Relaxed crystal structures

GeSb2O7 (C2/c), relaxed in r2SCAN:
{"group": "C2/c", "cell": {"a": 17.013, "b": 4.709, "c": 5.394, "beta": 90.5}, "sites": [["Ge", "4c", 0.25, 0.25, 0], ["Sb", "8f", 0.4002, 0.2601, 0.6985], ["O", "8f", 0.287, 0.5768, 0.2082], ["O", "8f", 0.3507, 0.0787, 1.0037], ["O", "8f", 0.4278, 0.5912, 0.8859], ["O", "4e", 0, 0.4238, 0.25]]}

Sn2GeO6 (Pnnm), relaxed in r2SCAN:
{"group": "Pnnm", "cell": {"a": 13.944, "b": 4.635, "c": 3.102}, "sites": [["Ge", "2a", 0, 0, 0], ["Sn", "4g", 0.3383, -0.0092, 0], ["O", "4g", 0.0952, 0.2823, 0], ["O", "4g", 0.4404, 0.3136, 0], ["O", "4g", 0.7695, 0.3162, 0]]}

Sn2GeO6 (P-421m), relaxed in r2SCAN:
{"group": "P-42_1m", "cell": {"a": 4.645, "c": 9.296}, "sites": [["Ge", "2c", 0, 0.5, 0.0774], ["Sn", "2c", 0, 0.5, 0.4107], ["Sn", "2c", 0, 0.5, 0.7612], ["O", "4e", 0.3005, 0.8005, 0.0703], ["O", "4e", 0.3073, 0.8073, 0.4135], ["O", "4e", 0.3132, 0.8132, 0.7671]]}
